Relaxed structures from a DFT study of an adlayer of Me-amd on Al/Sc-terminated Al3Sc(111)

They can include metastable forms and reference structures, such as a clean host or a free molecule. Learned potentials proposed many of the starting structures, and made any amorphous part.

A slab (Al48C4H9N2Sc16), relaxed in rev-vdW-DF2 with the first 32 atoms held:
79
Lattice="11.5808 0 0 -5.7904 10.0292 0 0 0 27.5" pbc="T T F"
Sc 0 0 6
Al 2.895 0 6
Sc 5.79 0 6
Al 8.686 0 6
Al -1.448 2.507 6
Al 1.448 2.507 6
Al 4.343 2.507 6
Al 7.238 2.507 6
Sc -2.895 5.015 6
Al 0 5.015 6
Sc 2.895 5.015 6
Al 5.79 5.015 6
Al -4.343 7.522 6
Al -1.448 7.522 6
Al 1.448 7.522 6
Al 4.343 7.522 6
Al 1.448 0.836 8.364
Al 4.343 0.836 8.364
Al 7.238 0.836 8.364
Al 10.133 0.836 8.364
Sc 0 3.343 8.364
Al 2.895 3.343 8.364
Sc 5.79 3.343 8.364
Al 8.686 3.343 8.364
Al -1.448 5.85 8.364
Al 1.448 5.85 8.364
Al 4.343 5.85 8.364
Al 7.238 5.85 8.364
Sc -2.895 8.358 8.364
Al 0 8.358 8.364
Sc 2.895 8.358 8.364
Al 5.79 8.358 8.364
Sc 2.917 1.675 10.696
Al -1.437 4.18 10.729
Al 1.435 4.158 10.742
Al -2.892 6.707 10.729
Sc -0.003 6.667 10.746
Al 2.871 6.703 10.732
Al 1.426 9.183 10.717
Al 0 1.711 10.815
Al 5.791 1.713 10.752
Sc 8.695 1.686 10.769
Al 4.379 4.181 10.76
Al 7.208 4.169 10.768
Sc 5.781 6.7 10.761
Al -4.348 9.209 10.757
Al -1.51 9.162 10.764
Al 4.287 9.162 10.839
Sc 5.73 0.004 13.018
Sc -2.885 5.015 13.037
Sc 2.893 5.027 13.028
Al 1.554 2.559 13.139
Al -4.167 7.521 13.082
Al 2.73 10.006 13.104
Sc 11.569 0.013 13.179
Al 7.185 2.535 13.227
Al -0.019 4.921 13.244
Al 1.446 7.537 13.193
Al -2.888 10.014 13.23
Al 4.366 2.548 13.263
Al 5.772 5.024 13.272
Al -1.425 7.514 13.281
Al 10.08 2.542 13.371
Al 4.271 7.471 13.367
N 10.55 1.219 14.733
N 4.827 8.77 14.709
C 3.947 9.99 14.8
H 6.034 7.356 15.701
H 0.11 2.659 15.766
C 5.464 8.27 15.94
H 8.122 0.796 15.986
C -0.432 1.724 15.982
H 2.373 9.041 15.956
C 2.997 9.947 15.994
H 0.294 1.022 16.423
H 6.174 8.988 16.378
H 10.38 1.955 16.739
H 4.717 8.002 16.707
H 3.541 9.944 16.955

A slab (Al48C4H9N2Sc16), relaxed in rev-vdW-DF2 with the first 32 atoms held:
79
Lattice="11.5808 0 0 -5.7904 10.0292 0 0 0 27.5" pbc="T T F"
Sc 0 0 6
Al 2.895 0 6
Sc 5.79 0 6
Al 8.686 0 6
Al -1.448 2.507 6
Al 1.448 2.507 6
Al 4.343 2.507 6
Al 7.238 2.507 6
Sc -2.895 5.015 6
Al 0 5.015 6
Sc 2.895 5.015 6
Al 5.79 5.015 6
Al -4.343 7.522 6
Al -1.448 7.522 6
Al 1.448 7.522 6
Al 4.343 7.522 6
Al 1.448 0.836 8.364
Al 4.343 0.836 8.364
Al 7.238 0.836 8.364
Al 10.133 0.836 8.364
Sc 0 3.343 8.364
Al 2.895 3.343 8.364
Sc 5.79 3.343 8.364
Al 8.686 3.343 8.364
Al -1.448 5.85 8.364
Al 1.448 5.85 8.364
Al 4.343 5.85 8.364
Al 7.238 5.85 8.364
Sc -2.895 8.358 8.364
Al 0 8.358 8.364
Sc 2.895 8.358 8.364
Al 5.79 8.358 8.364
Sc 2.889 1.673 10.714
Al 5.768 1.695 10.735
Sc 0.004 6.695 10.705
Sc 5.777 6.695 10.708
Al -1.495 9.173 10.736
Al 1.469 9.183 10.732
Al -0.006 1.71 10.763
Sc 8.658 1.69 10.813
Al -1.443 4.187 10.79
Al 1.413 4.162 10.77
Al 4.365 4.165 10.764
Al 7.222 4.193 10.816
Al -2.903 6.694 10.787
Al 2.893 6.726 10.77
Al -4.32 9.18 10.763
Al 4.307 9.187 10.763
Sc -0.006 10.002 12.984
Sc 2.908 5.008 13.052
Al -1.451 7.59 13.126
Sc -5.786 10.025 13.058
Al -1.332 2.523 13.158
Al 4.374 2.491 13.203
Al 0.06 4.983 13.174
Al 5.761 4.995 13.158
Al -4.334 7.574 13.184
Al 2.882 9.941 13.198
Al -2.897 10.005 13.239
Al 1.466 2.504 13.265
Sc -2.873 5.02 13.308
Al 1.46 7.519 13.253
Al 4.336 7.519 13.269
Al 7.197 2.465 13.443
H 6.62 0.514 15.442
N 7.395 2.462 15.388
N 8.479 4.495 15.413
H -2.037 6.303 15.458
C 6.787 1.361 16.13
C 7.93 3.48 16.076
C -2.47 5.574 16.17
H 5.812 1.633 16.57
H -1.634 5.22 16.797
H -3.188 6.14 16.788
H 7.446 0.975 16.925
C 7.894 3.44 17.583
H 6.882 3.199 17.937
H 8.563 2.65 17.96
H 8.201 4.387 18.033

A slab (Al48C4H9N2Sc16), relaxed in rev-vdW-DF2 with the first 32 atoms held:
79
Lattice="11.5808 0 0 -5.7904 10.0292 0 0 0 27.5" pbc="T T F"
Sc 0 0 6
Al 2.895 0 6
Sc 5.79 0 6
Al 8.686 0 6
Al -1.448 2.507 6
Al 1.448 2.507 6
Al 4.343 2.507 6
Al 7.238 2.507 6
Sc -2.895 5.015 6
Al 0 5.015 6
Sc 2.895 5.015 6
Al 5.79 5.015 6
Al -4.343 7.522 6
Al -1.448 7.522 6
Al 1.448 7.522 6
Al 4.343 7.522 6
Al 1.448 0.836 8.364
Al 4.343 0.836 8.364
Al 7.238 0.836 8.364
Al 10.133 0.836 8.364
Sc 0 3.343 8.364
Al 2.895 3.343 8.364
Sc 5.79 3.343 8.364
Al 8.686 3.343 8.364
Al -1.448 5.85 8.364
Al 1.448 5.85 8.364
Al 4.343 5.85 8.364
Al 7.238 5.85 8.364
Sc -2.895 8.358 8.364
Al 0 8.358 8.364
Sc 2.895 8.358 8.364
Al 5.79 8.358 8.364
Al -0.006 1.724 10.738
Sc 2.888 1.663 10.705
Sc 8.681 1.679 10.713
Sc -0.016 6.693 10.707
Al -4.324 9.18 10.733
Al 4.312 9.204 10.733
Al 5.788 1.711 10.769
Al -1.423 4.167 10.763
Al 1.436 4.182 10.79
Al 4.337 4.171 10.789
Al 7.203 4.167 10.76
Al -2.909 6.722 10.764
Al 2.873 6.695 10.817
Sc 5.759 6.701 10.814
Al -1.484 9.175 10.768
Al 1.471 9.181 10.765
Sc 0.021 0.019 12.986
Al 1.389 2.479 13.133
Al 5.841 4.906 13.148
Sc -2.889 5.013 13.058
Sc 0.01 10.021 13.051
Al -1.427 2.521 13.24
Al 4.399 2.469 13.167
Al -0.037 4.984 13.193
Al -4.279 7.574 13.207
Al 1.444 7.55 13.168
Al 2.92 10.016 13.191
Al 7.248 2.494 13.266
Sc 2.905 4.993 13.306
Al -1.451 7.528 13.266
Al -2.887 10.017 13.251
Al 4.336 7.591 13.431
N 3.36 5.405 15.4
N 4.458 7.43 15.374
H 2.207 3.653 15.487
H 5.076 9.43 15.463
C 3.995 6.375 16.056
C 5.075 8.531 16.108
C 2.794 4.297 16.168
H 6.12 8.319 16.395
H 3.566 3.649 16.619
H 2.095 4.64 16.95
H 4.503 8.812 17.006
C 4.195 6.309 17.549
H 5.169 6.725 17.834
H 4.138 5.281 17.919
H 3.42 6.897 18.069

A slab (Al48C4H9N2Sc16), relaxed in rev-vdW-DF2 with the first 32 atoms held:
79
Lattice="11.5808 0 0 -5.7904 10.0292 0 0 0 27.5" pbc="T T F"
Sc 0 0 6
Al 2.895 0 6
Sc 5.79 0 6
Al 8.686 0 6
Al -1.448 2.507 6
Al 1.448 2.507 6
Al 4.343 2.507 6
Al 7.238 2.507 6
Sc -2.895 5.015 6
Al 0 5.015 6
Sc 2.895 5.015 6
Al 5.79 5.015 6
Al -4.343 7.522 6
Al -1.448 7.522 6
Al 1.448 7.522 6
Al 4.343 7.522 6
Al 1.448 0.836 8.364
Al 4.343 0.836 8.364
Al 7.238 0.836 8.364
Al 10.133 0.836 8.364
Sc 0 3.343 8.364
Al 2.895 3.343 8.364
Sc 5.79 3.343 8.364
Al 8.686 3.343 8.364
Al -1.448 5.85 8.364
Al 1.448 5.85 8.364
Al 4.343 5.85 8.364
Al 7.238 5.85 8.364
Sc -2.895 8.358 8.364
Al 0 8.358 8.364
Sc 2.895 8.358 8.364
Al 5.79 8.358 8.364
Sc 2.881 1.682 10.707
Sc 8.689 1.683 10.705
Al -1.426 4.17 10.733
Al 7.19 4.158 10.738
Al -2.92 6.708 10.733
Sc 5.782 6.687 10.713
Al -0.002 1.712 10.768
Al 5.782 1.68 10.79
Al 1.41 4.173 10.765
Al 4.365 4.164 10.763
Sc -0.029 6.706 10.814
Al 2.888 6.723 10.76
Al -4.32 9.18 10.765
Al -1.466 9.209 10.818
Al 1.452 9.203 10.789
Al 4.307 9.176 10.769
Sc 8.68 4.987 12.986
Al 7.234 2.573 13.132
Sc 2.9 5.01 13.058
Al 1.567 7.533 13.149
Sc -5.778 10.025 13.051
Al 4.351 2.556 13.193
Al -0.014 4.934 13.208
Al 5.789 4.99 13.24
Al -4.319 7.507 13.191
Al -2.922 10.018 13.168
Al 2.956 10 13.168
Sc 5.814 0.003 13.306
Al -1.433 2.507 13.251
Al 1.44 2.508 13.266
Al 4.359 7.521 13.265
Al -1.51 7.494 13.433
N -1.31 7.473 15.376
N -0.108 9.438 15.402
H 6.619 1.285 15.488
H -2.731 5.936 15.467
C -1.955 6.388 16.111
C -0.63 8.403 16.058
C 6.355 0.455 16.169
H -1.247 5.59 16.399
H 7.302 0.113 16.623
H 5.706 0.889 16.949
H -2.484 6.744 17.009
C -0.474 8.264 17.552
H -0.341 7.213 17.836
H 0.384 8.833 17.923
H -1.374 8.636 18.07

A slab (Al48C4H9N2Sc16), relaxed in rev-vdW-DF2 with the first 32 atoms held:
79
Lattice="11.5808 0 0 -5.7904 10.0292 0 0 0 27.5" pbc="T T F"
Sc 0 0 6
Al 2.895 0 6
Sc 5.79 0 6
Al 8.686 0 6
Al -1.448 2.507 6
Al 1.448 2.507 6
Al 4.343 2.507 6
Al 7.238 2.507 6
Sc -2.895 5.015 6
Al 0 5.015 6
Sc 2.895 5.015 6
Al 5.79 5.015 6
Al -4.343 7.522 6
Al -1.448 7.522 6
Al 1.448 7.522 6
Al 4.343 7.522 6
Al 1.448 0.836 8.364
Al 4.343 0.836 8.364
Al 7.238 0.836 8.364
Al 10.133 0.836 8.364
Sc 0 3.343 8.364
Al 2.895 3.343 8.364
Sc 5.79 3.343 8.364
Al 8.686 3.343 8.364
Al -1.448 5.85 8.364
Al 1.448 5.85 8.364
Al 4.343 5.85 8.364
Al 7.238 5.85 8.364
Sc -2.895 8.358 8.364
Al 0 8.358 8.364
Sc 2.895 8.358 8.364
Al 5.79 8.358 8.364
Al 0.01 1.691 10.709
Sc 2.899 1.677 10.741
Al 5.769 1.674 10.736
Al 4.328 4.164 10.736
Sc 0.004 6.691 10.72
Al -4.326 9.198 10.705
Al 1.459 9.175 10.748
Al 4.304 9.175 10.733
Sc 8.674 1.674 10.767
Al -1.466 4.204 10.774
Al 1.382 4.152 10.78
Al -2.884 6.658 10.774
Al 2.885 6.712 10.752
Sc 5.785 6.676 10.764
Al -1.506 9.152 10.778
Al 7.179 4.148 10.906
Sc 0.002 0.003 12.994
Al -1.268 2.536 13.009
Sc 2.863 5.013 13.031
Al -4.231 7.665 13.004
Sc -0.018 10 13.027
Al 4.268 7.53 13.169
Al 2.854 9.957 13.166
Al 2.9 0.006 13.284
Al 7.153 2.418 13.272
Al 1.463 2.506 13.288
Al 4.373 2.526 13.253
Al -0.009 5.012 13.298
Al 5.676 4.988 13.271
Sc 8.626 4.978 13.29
Al -1.449 7.518 13.303
Al 1.433 7.522 13.275
N 7.98 3.261 14.982
N 6.829 5.281 14.988
H 5.829 7.128 15.146
H 9.102 1.485 15.15
C 7.545 4.35 15.655
C 8.734 2.292 15.798
C 6.379 6.433 15.794
H 7.226 6.99 16.224
H 9.611 2.75 16.281
H 8.085 1.831 16.561
H 5.688 6.111 16.59
C 7.917 4.517 17.106
H -2.572 4.617 17.21
H 7.452 5.387 17.567
H 7.619 3.624 17.674

A slab (Al48C8H18N4Sc16), relaxed in rev-vdW-DF2 with the first 32 atoms held:
94
Lattice="11.5808 0 0 -5.7904 10.0292 0 0 0 27.5" pbc="T T F"
Sc 0 0 6
Al 2.895 0 6
Sc 5.79 0 6
Al 8.686 0 6
Al -1.448 2.507 6
Al 1.448 2.507 6
Al 4.343 2.507 6
Al 7.238 2.507 6
Sc -2.895 5.015 6
Al 0 5.015 6
Sc 2.895 5.015 6
Al 5.79 5.015 6
Al -4.343 7.522 6
Al -1.448 7.522 6
Al 1.448 7.522 6
Al 4.343 7.522 6
Al 1.448 0.836 8.364
Al 4.343 0.836 8.364
Al 7.238 0.836 8.364
Al 10.133 0.836 8.364
Sc 0 3.343 8.364
Al 2.895 3.343 8.364
Sc 5.79 3.343 8.364
Al 8.686 3.343 8.364
Al -1.448 5.85 8.364
Al 1.448 5.85 8.364
Al 4.343 5.85 8.364
Al 7.238 5.85 8.364
Sc -2.895 8.358 8.364
Al 0 8.358 8.364
Sc 2.895 8.358 8.364
Al 5.79 8.358 8.364
Sc 2.931 1.688 10.738
Sc 8.721 1.689 10.738
Al -1.421 4.194 10.726
Al 1.437 4.165 10.736
Al 4.369 4.194 10.726
Al 7.227 4.165 10.736
Al -2.913 6.691 10.7
Al 2.877 6.691 10.7
Al -4.391 9.213 10.703
Al 1.4 9.214 10.703
Al 0.004 1.715 10.795
Al 5.794 1.715 10.795
Sc -0.012 6.682 10.783
Sc 5.779 6.682 10.783
Al -1.522 9.15 10.817
Al 4.268 9.15 10.817
Sc -2.886 5.027 13.014
Sc 2.904 5.027 13.014
Al -4.204 7.524 13.043
Al 1.587 7.524 13.043
Al 1.506 2.578 13.102
Al 7.297 2.578 13.102
Al -3.05 10.021 13.064
Al 2.74 10.021 13.064
Sc 5.704 0.016 13.156
Sc 11.494 0.016 13.156
Al -0.036 4.962 13.278
Al 5.754 4.962 13.278
Al 4.306 2.568 13.367
Al 10.096 2.568 13.366
Al -1.475 7.456 13.363
Al 4.315 7.456 13.363
N 4.743 1.226 14.74
N 10.533 1.226 14.74
N -0.982 8.779 14.724
N 4.808 8.779 14.723
C -1.863 10 14.784
C 3.927 10 14.784
H 0.134 2.611 15.8
H 5.927 2.609 15.8
H 0.245 7.418 15.761
H 6.035 7.418 15.761
H 2.283 0.81 15.921
H 8.073 0.81 15.921
H -3.459 9.052 15.901
H 2.331 9.052 15.9
C -0.525 1.752 16.011
C 5.267 1.752 16.011
C -0.45 8.245 15.987
C 5.34 8.245 15.986
C -2.843 9.962 15.951
C 2.947 9.962 15.95
H 0.068 1.01 16.568
H 5.859 1.009 16.567
H -1.251 7.835 16.63
H 4.539 7.836 16.629
H 0.108 8.994 16.568
H 5.898 8.994 16.568
H 4.457 2.111 16.672
H 10.245 2.11 16.671
H -2.321 9.966 16.925
H 3.469 9.966 16.924

A slab (Al48C8H18N4Sc16), relaxed in rev-vdW-DF2 with the first 32 atoms held:
94
Lattice="11.5808 0 0 -5.7904 10.0292 0 0 0 27.5" pbc="T T F"
Sc 0 0 6
Al 2.895 0 6
Sc 5.79 0 6
Al 8.686 0 6
Al -1.448 2.507 6
Al 1.448 2.507 6
Al 4.343 2.507 6
Al 7.238 2.507 6
Sc -2.895 5.015 6
Al 0 5.015 6
Sc 2.895 5.015 6
Al 5.79 5.015 6
Al -4.343 7.522 6
Al -1.448 7.522 6
Al 1.448 7.522 6
Al 4.343 7.522 6
Al 1.448 0.836 8.364
Al 4.343 0.836 8.364
Al 7.238 0.836 8.364
Al 10.133 0.836 8.364
Sc 0 3.343 8.364
Al 2.895 3.343 8.364
Sc 5.79 3.343 8.364
Al 8.686 3.343 8.364
Al -1.448 5.85 8.364
Al 1.448 5.85 8.364
Al 4.343 5.85 8.364
Al 7.238 5.85 8.364
Sc -2.895 8.358 8.364
Al 0 8.358 8.364
Sc 2.895 8.358 8.364
Al 5.79 8.358 8.364
Sc 8.682 1.7 10.68
Al -1.417 4.166 10.743
Al 1.421 4.184 10.733
Al 4.352 4.167 10.71
Al -2.92 6.685 10.713
Sc 0.01 6.699 10.74
Al 2.896 6.716 10.702
Sc 5.765 6.689 10.735
Al -4.371 9.18 10.75
Al -0.004 1.685 10.803
Al 5.785 1.663 10.752
Al 7.169 4.145 10.759
Al -1.506 9.169 10.844
Al 1.483 9.181 10.808
Al 4.33 9.217 10.758
Sc 2.869 1.667 10.873
Sc 8.659 4.956 13.001
Sc 2.917 5.051 12.974
Al 8.763 0.051 13.092
Al 4.459 2.686 13.1
Al -1.523 7.357 13.106
Al -4.284 7.48 13.11
Al 4.217 7.53 13.132
Al -1.442 2.531 13.174
Al 7.25 2.52 13.245
Al 0.01 4.976 13.15
Sc 0.039 10.016 13.176
Al 5.798 5.058 13.283
Al 1.461 7.476 13.323
Al -2.889 9.941 13.277
Sc -5.755 10.014 13.271
Al 1.451 2.569 13.441
N 0.551 8.501 14.726
N -1.57 9.762 14.691
C -0.944 8.4 14.803
N 0.476 0.381 15.396
N 1.425 2.483 15.396
H 1.974 4.503 15.458
H 5.323 8.536 15.451
H 3.74 1.541 15.647
H 2.373 8.786 15.737
C 4.205 0.575 15.895
H -1.012 6.602 16.017
H -2.536 7.525 15.982
C -1.439 7.618 16.017
C 1.303 8.679 15.979
C 0.969 1.417 16.071
C 1.898 3.642 16.146
C 5.763 9.266 16.154
H 5.217 0.794 16.274
H 1.004 9.579 16.539
H 2.895 3.483 16.597
H 1.197 7.805 16.648
H 3.621 0.116 16.714
H -5.018 8.728 16.695
H 1.194 3.95 16.937
H 4.965 9.545 16.864
H -1.164 8.101 16.972
C 1.008 1.42 17.58
H 1.029 0.404 17.986
H 0.11 1.921 17.98
H 1.883 1.961 17.958

A slab (Al48C8H18N4Sc16), relaxed in rev-vdW-DF2 with the first 32 atoms held:
94
Lattice="11.5808 0 0 -5.7904 10.0292 0 0 0 27.5" pbc="T T F"
Sc 0 0 6
Al 2.895 0 6
Sc 5.79 0 6
Al 8.686 0 6
Al -1.448 2.507 6
Al 1.448 2.507 6
Al 4.343 2.507 6
Al 7.238 2.507 6
Sc -2.895 5.015 6
Al 0 5.015 6
Sc 2.895 5.015 6
Al 5.79 5.015 6
Al -4.343 7.522 6
Al -1.448 7.522 6
Al 1.448 7.522 6
Al 4.343 7.522 6
Al 1.448 0.836 8.364
Al 4.343 0.836 8.364
Al 7.238 0.836 8.364
Al 10.133 0.836 8.364
Sc 0 3.343 8.364
Al 2.895 3.343 8.364
Sc 5.79 3.343 8.364
Al 8.686 3.343 8.364
Al -1.448 5.85 8.364
Al 1.448 5.85 8.364
Al 4.343 5.85 8.364
Al 7.238 5.85 8.364
Sc -2.895 8.358 8.364
Al 0 8.358 8.364
Sc 2.895 8.358 8.364
Al 5.79 8.358 8.364
Sc 8.682 1.7 10.68
Al -1.417 4.167 10.743
Al 1.421 4.184 10.733
Al 4.352 4.167 10.71
Al -2.92 6.686 10.713
Sc 0.01 6.7 10.74
Al 2.897 6.717 10.702
Sc 5.765 6.69 10.735
Al -0.004 1.685 10.804
Al 5.786 1.664 10.752
Al 7.169 4.145 10.759
Al -4.371 9.18 10.751
Al -1.506 9.17 10.844
Al 1.483 9.182 10.808
Al 4.331 9.217 10.759
Sc 2.869 1.668 10.873
Sc 8.658 4.957 13.001
Sc 2.918 5.052 12.974
Al 8.762 0.052 13.091
Al 4.459 2.686 13.1
Al 0.01 4.978 13.149
Al -1.523 7.358 13.105
Al -4.286 7.481 13.112
Al 4.218 7.531 13.134
Al -1.443 2.532 13.173
Al 7.25 2.521 13.245
Sc 0.039 10.016 13.175
Al 5.798 5.058 13.283
Al 1.461 7.476 13.325
Al -2.889 9.942 13.276
Sc -5.755 10.016 13.274
Al 1.451 2.57 13.436
N 0.551 8.502 14.726
N -1.571 9.763 14.691
C -0.944 8.401 14.803
N 0.47 0.394 15.398
N 1.425 2.493 15.391
H 1.98 4.511 15.446
H 5.315 8.55 15.457
H 3.736 1.54 15.647
H 2.374 8.774 15.737
C 4.197 0.573 15.896
H -1.013 6.602 16.015
H -2.538 7.523 15.978
C -1.441 7.618 16.015
C 1.302 8.688 15.978
C 0.965 1.432 16.07
C 1.904 3.652 16.137
C 5.753 9.283 16.159
H 5.207 0.788 16.285
H 1.017 9.601 16.524
H 2.902 3.491 16.585
H 3.604 0.113 16.709
H 1.182 7.826 16.66
H -5.03 8.745 16.704
H 1.204 3.965 16.929
H 4.952 9.565 16.865
H -1.169 8.101 16.971
C 1.001 1.445 17.578
H 0.99 0.433 17.995
H 0.118 1.978 17.972
H 1.892 1.963 17.952

A slab (Al48C8H18N4Sc16), relaxed in rev-vdW-DF2 with the first 32 atoms held:
94
Lattice="11.5808 0 0 -5.7904 10.0292 0 0 0 27.5" pbc="T T F"
Sc 0 0 6
Al 2.895 0 6
Sc 5.79 0 6
Al 8.686 0 6
Al -1.448 2.507 6
Al 1.448 2.507 6
Al 4.343 2.507 6
Al 7.238 2.507 6
Sc -2.895 5.015 6
Al 0 5.015 6
Sc 2.895 5.015 6
Al 5.79 5.015 6
Al -4.343 7.522 6
Al -1.448 7.522 6
Al 1.448 7.522 6
Al 4.343 7.522 6
Al 1.448 0.836 8.364
Al 4.343 0.836 8.364
Al 7.238 0.836 8.364
Al 10.133 0.836 8.364
Sc 0 3.343 8.364
Al 2.895 3.343 8.364
Sc 5.79 3.343 8.364
Al 8.686 3.343 8.364
Al -1.448 5.85 8.364
Al 1.448 5.85 8.364
Al 4.343 5.85 8.364
Al 7.238 5.85 8.364
Sc -2.895 8.358 8.364
Al 0 8.358 8.364
Sc 2.895 8.358 8.364
Al 5.79 8.358 8.364
Al 0.006 1.7 10.742
Sc 2.902 1.654 10.69
Al 5.772 1.733 10.731
Al -1.465 4.193 10.749
Al 4.329 4.174 10.747
Al 7.244 4.201 10.735
Al -1.496 9.165 10.725
Al 1.452 9.22 10.695
Al 4.31 9.218 10.729
Sc 8.676 1.706 10.834
Al 1.412 4.157 10.807
Al -2.902 6.696 10.79
Sc 0.005 6.675 10.76
Sc 5.766 6.694 10.753
Al 2.897 6.755 10.832
Al -4.324 9.162 10.761
Sc 5.753 0.032 12.954
Sc 11.576 -0.001 13.034
Al 5.858 4.861 13.001
Al 1.489 2.389 13.135
Al -1.472 7.606 13.129
Al 1.392 7.671 13.113
Al 4.37 2.484 13.2
Al -1.293 2.58 13.169
Sc 2.901 5.009 13.155
Al -4.37 7.572 13.217
Al 2.872 9.978 13.169
Sc -2.885 5.013 13.29
Al 0.014 5.025 13.295
Al -2.912 9.992 13.263
Al 4.359 7.601 13.355
Al 7.218 2.459 13.485
N 1.328 5.294 14.721
N 3.515 6.461 14.698
C 2.019 6.619 14.805
N 7.373 2.537 15.431
N 8.436 4.59 15.437
H 6.632 0.583 15.513
H -1.999 6.345 15.523
H 0.6 3.6 15.74
H 5.346 6.054 15.655
C 1.218 4.488 15.949
C 4.279 6.155 15.92
C 1.605 7.448 16.017
H 0.514 7.609 16.019
H 2.099 8.431 15.985
C 7.849 3.596 16.102
C 6.758 1.448 16.186
C -2.549 5.679 16.211
H 2.193 4.124 16.315
H 3.97 5.209 16.394
H 5.758 1.71 16.578
H -3.303 6.311 16.715
H 4.199 6.963 16.67
H 0.73 5.052 16.764
H 7.392 1.104 17.02
H -1.819 5.318 16.958
H 1.88 6.963 16.972
C 7.704 3.633 17.605
H 6.717 3.26 17.91
H 7.827 4.644 18.005
H 8.458 2.986 18.083

A slab (Al48C12H27N6Sc16), relaxed in rev-vdW-DF2 with the first 32 atoms held:
109
Lattice="11.5808 0 0 -5.7904 10.0292 0 0 0 27.5" pbc="T T F"
Sc 0 0 6
Al 2.895 0 6
Sc 5.79 0 6
Al 8.686 0 6
Al -1.448 2.507 6
Al 1.448 2.507 6
Al 4.343 2.507 6
Al 7.238 2.507 6
Sc -2.895 5.015 6
Al 0 5.015 6
Sc 2.895 5.015 6
Al 5.79 5.015 6
Al -4.343 7.522 6
Al -1.448 7.522 6
Al 1.448 7.522 6
Al 4.343 7.522 6
Al 1.448 0.836 8.364
Al 4.343 0.836 8.364
Al 7.238 0.836 8.364
Al 10.133 0.836 8.364
Sc 0 3.343 8.364
Al 2.895 3.343 8.364
Sc 5.79 3.343 8.364
Al 8.686 3.343 8.364
Al -1.448 5.85 8.364
Al 1.448 5.85 8.364
Al 4.343 5.85 8.364
Al 7.238 5.85 8.364
Sc -2.895 8.358 8.364
Al 0 8.358 8.364
Sc 2.895 8.358 8.364
Al 5.79 8.358 8.364
Sc 2.932 1.68 10.725
Sc 8.718 1.689 10.719
Al -1.411 4.185 10.701
Al 7.236 4.159 10.713
Al -2.925 6.693 10.679
Al 2.872 6.669 10.727
Al -4.399 9.201 10.697
Al 1.403 9.206 10.698
Al 0.006 1.722 10.79
Al 5.792 1.71 10.791
Al 1.459 4.172 10.76
Al 4.33 4.191 10.755
Sc -0.019 6.684 10.775
Al -1.527 9.145 10.803
Al 4.264 9.146 10.823
Sc 5.766 6.651 10.868
Al 8.516 0.02 13.047
Sc -2.866 5.03 12.955
Al -4.19 7.537 13.033
Al 1.568 7.554 13.01
Al -3.053 10.015 13.048
Sc 11.497 0.05 13.147
Al 1.505 2.56 13.072
Al 7.289 2.582 13.064
Sc -0.089 10.022 13.135
Al -0.072 4.94 13.187
Al 4.345 2.519 13.282
Al 10.087 2.576 13.317
Sc 2.919 5.04 13.272
Al -1.471 7.45 13.336
Al 4.294 7.562 13.288
Al 5.823 4.941 13.43
N 4.718 1.206 14.711
N 10.507 1.266 14.722
N -1.001 8.767 14.709
N 4.756 8.828 14.706
C 9.676 0.022 14.777
C -1.886 9.983 14.772
N 3.497 5.074 15.43
N 5.803 5.099 15.383
H 7.859 5.504 15.429
H 1.405 5.183 15.53
H 0.236 7.41 15.729
H 6.08 7.569 15.739
H 5.951 2.544 15.754
H 0.069 2.696 15.753
H 2.266 0.791 15.917
H 8.046 0.869 15.928
H -3.464 9.034 15.909
H 2.298 9.111 15.907
C -2.853 9.948 15.949
C 5.254 1.721 15.975
C -0.574 1.83 15.984
C -0.472 8.221 15.967
C 5.339 8.352 15.964
C 2.919 10.02 15.954
C 4.657 5.045 16.083
C 7.072 5.113 16.101
C 2.265 5.08 16.216
H 7.389 4.108 16.439
H 5.811 0.959 16.545
H 5.855 9.148 16.522
H 0.031 1.118 16.568
H 4.454 2.117 16.63
H 10.183 2.191 16.629
H -1.271 7.79 16.6
H 4.573 7.911 16.63
H 0.075 8.966 16.566
H 2.108 4.139 16.776
H 2.215 5.931 16.921
H -2.325 9.96 16.921
H 3.446 10.022 16.927
H 7.059 5.787 16.974
C 4.721 4.951 17.589
H 5.518 4.263 17.901
H 3.779 4.6 18.02
H 4.948 5.936 18.031
